Relaxed structures: InAs0.5625P0.4375/In0.75Al0.25P on InP(001)

Each layer is strained to the substrate's lattice, and an alloy is one quasirandom cell.

A superlattice of the two layers (Al5As15In43P33), relaxed in r2SCAN:
96
Lattice="8.3226 0 0 0 8.3226 0 0 0 35.3094" pbc="T T T"
In 0.013 4.178 0.784
In 4.152 4.164 0.772
In 4.189 8.317 0.803
In 8.294 8.305 0.778
As 6.238 4.173 2.317
As 2.077 8.31 2.332
P 6.246 8.306 2.296
As 2.088 4.174 2.353
In 6.244 2.032 3.8
In 6.211 6.286 3.844
In 2.078 2.074 3.887
In 2.121 6.248 3.928
As 4.192 2.074 5.406
As 8.292 2.074 5.412
P 4.195 6.249 5.392
As 8.298 6.247 5.411
In 4.214 4.211 6.915
In 4.21 8.273 6.921
In 8.271 4.162 6.973
In 8.276 8.321 6.979
As 2.098 4.178 8.461
P 6.225 4.176 8.47
As 2.099 8.305 8.453
P 6.225 8.306 8.464
In 6.2 2.076 9.911
In 2.128 2.07 9.997
In 6.24 6.246 9.959
In 2.079 6.252 10.047
P 4.192 2.064 11.465
As 8.298 2.055 11.476
P 4.188 6.254 11.463
P 8.294 6.265 11.471
In 4.179 4.159 12.898
In 8.309 4.208 12.948
In 4.211 8.319 12.954
In 8.268 8.272 13.039
As 2.098 4.176 14.461
As 6.227 4.172 14.495
As 2.113 8.302 14.509
P 6.204 8.3 14.535
In 2.102 2.098 16.024
In 6.22 2.052 16.005
In 2.155 6.217 16.077
In 6.17 6.257 16.055
As 8.32 2.07 17.548
As 8.319 6.25 17.534
As 4.166 2.186 17.617
P 4.168 6.139 17.629
Al 4.165 4.21 19.029
In 4.154 8.285 19.014
In 8.318 4.169 19.088
In 0.008 8.314 19.109
P 2.211 4.186 20.414
P 6.11 4.177 20.41
P 2.117 8.305 20.52
P 6.207 8.315 20.497
In 2.157 2.107 21.906
In 6.166 2.103 21.902
In 6.178 6.226 21.933
In 2.151 6.22 21.974
P 8.32 2.095 23.247
P 8.306 6.235 23.316
P 4.164 2.084 23.485
P 4.188 6.242 23.536
In 8.296 0.029 24.731
Al 4.18 4.142 24.745
In 8.295 4.138 24.731
Al 4.178 0.024 24.752
P 2.189 0.004 26.047
P 2.181 4.159 26.017
P 6.122 0.107 26.141
P 6.133 4.057 26.112
In 2.139 2.098 27.491
Al 6.183 2.101 27.489
In 2.144 6.226 27.487
In 6.181 6.226 27.486
P 8.219 2.085 28.752
P 0 6.242 28.846
P 4.267 2.185 28.932
P 4.163 6.141 29.031
In 4.183 0.027 30.324
In 8.298 0.027 30.26
Al 4.18 4.139 30.325
In 8.305 4.138 30.269
P 2.171 4.133 31.637
P 2.062 0.023 31.713
P 6.152 4.154 31.67
P 6.26 0.006 31.767
In 2.096 6.226 33.122
In 2.088 2.093 33.177
In 6.237 2.105 33.187
In 6.23 6.215 33.167
P 0.003 2.092 34.641
P 4.161 2.073 34.647
P 0.011 6.229 34.597
P 4.152 6.247 34.626
